Relaxed structures from a DFT study of gaseous CoI3; name: cobalt triiodide

They can include metastable forms and fragments. An ion may have rearranged or come apart. Learned potentials proposed many of the starting structures.

The neutral form of CoI3 (1 Co and 3 I atoms, quintet), relaxed in ωB97X-D3(BJ):
4
pbc="F F F"
Co 0.002 -0.003 0
I -0.511 -0.145 -2.345
I 1.718 1.499 0.765
I -1.21 -1.351 1.58

The cation of CoI3 (1 Co and 3 I atoms, charge +1, quartet), relaxed in ωB97X-D3(BJ):
4
pbc="F F F"
Co -0.109 -0.057 -0.554
I -0.607 -0.221 -2.839
I 1.278 1.056 1.426
I -0.562 -0.777 1.967

The anion of CoI3 (1 Co and 3 I atoms, charge -1, quartet), relaxed in ωB97X-D3(BJ):
4
pbc="F F F"
Co 0.071 -0.084 -0.04
I -0.967 0.336 -2.31
I 1.986 1.37 0.749
I -1.089 -1.622 1.602
